Relaxed structures: Cmc21 Al4CO4(110) on R-3 ZnTiO3(0001)

1 cell of Al4CO4(110) on 2 of ZnTiO3(0001), with [1-10] along [1-210]; the film is strained by −1.1% and −3.2% in the plane and +1.8% along its normal. The learned potential PET-MAD placed the film on the substrate, for up to three pairs of terminations. DFT then relaxed up to 6 Å on each side of the interface, with the rest of the substrate held and the rest of the film rigid, and the same atoms of each slab alone.

The strained slab of Cmc21 Al4CO4(110) alone (32 Al, 8 C and 32 O atoms), relaxed in r2SCAN+rVV10:
72
Lattice="5.0694 0 0 0 8.7805 0 0 0 33.6" pbc="T T F"
O 2.407 3.098 6.714
Al 1.214 3.969 7.577
Al 3.456 2.272 7.747
O 1.622 5.532 8.076
O 2.519 1.017 8.591
C 5.024 2.906 8.568
O 5.016 8.639 8.76
Al 0.833 1.269 9.232
Al 3.413 8.39 9.201
Al 1.703 5.812 9.775
Al 4.348 3.932 10.047
O 0.065 5.481 10.434
O 2.619 4.376 10.468
C 2.672 7.314 10.506
O 1.065 1.141 11.037
Al 4.092 6.486 11.483
O 4.356 3.109 11.627
Al 1.622 8.336 11.676
Al 2.888 3.933 12.236
O 0.142 7.55 12.266
Al 0.447 2.111 12.441
O 3.513 5.496 12.875
C 1.844 2.944 13.443
O 1.913 8.76 13.447
O 4.472 1.12 13.531
Al 0.183 8.319 13.871
Al 2.807 1.401 14.111
Al 3.615 5.79 14.648
Al 1.167 3.925 14.893
O 1.951 5.507 15.232
O 4.507 4.369 15.312
C 4.576 7.331 15.317
O 2.911 1.122 15.888
Al 0.913 6.508 16.31
O 1.194 3.143 16.492
Al 3.528 8.332 16.511
Al 4.79 3.945 17.087
O 2.049 7.542 17.105
Al 2.339 2.119 17.288
O 0.342 5.512 17.709
C 3.744 2.944 18.28
O 3.813 8.76 18.285
O 1.303 1.12 18.369
Al 2.083 8.319 18.708
Al 4.707 1.401 18.949
Al 0.446 5.79 19.485
Al 3.067 3.925 19.73
O 1.337 4.369 20.15
O 3.851 5.507 20.069
C 1.407 7.331 20.155
O 4.811 1.122 20.726
Al 2.809 6.505 21.164
O 3.097 3.15 21.328
Al 0.369 8.334 21.365
Al 1.622 3.95 21.927
O 3.97 7.509 21.97
Al 4.229 2.107 22.124
O 2.174 5.539 22.557
C 0.582 2.928 23.096
O 0.643 8.769 23.128
O 3.192 1.097 23.173
Al 3.984 8.327 23.557
Al 1.552 1.424 23.832
Al 4.909 3.987 24.417
Al 2.411 5.667 24.364
O 3.299 4.258 24.823
O 0.725 5.41 24.996
C 3.302 7.3 25.027
O 1.62 1.125 25.526
Al 4.864 6.654 25.859
Al 2.044 8.346 26.029
O 0.853 7.474 26.89
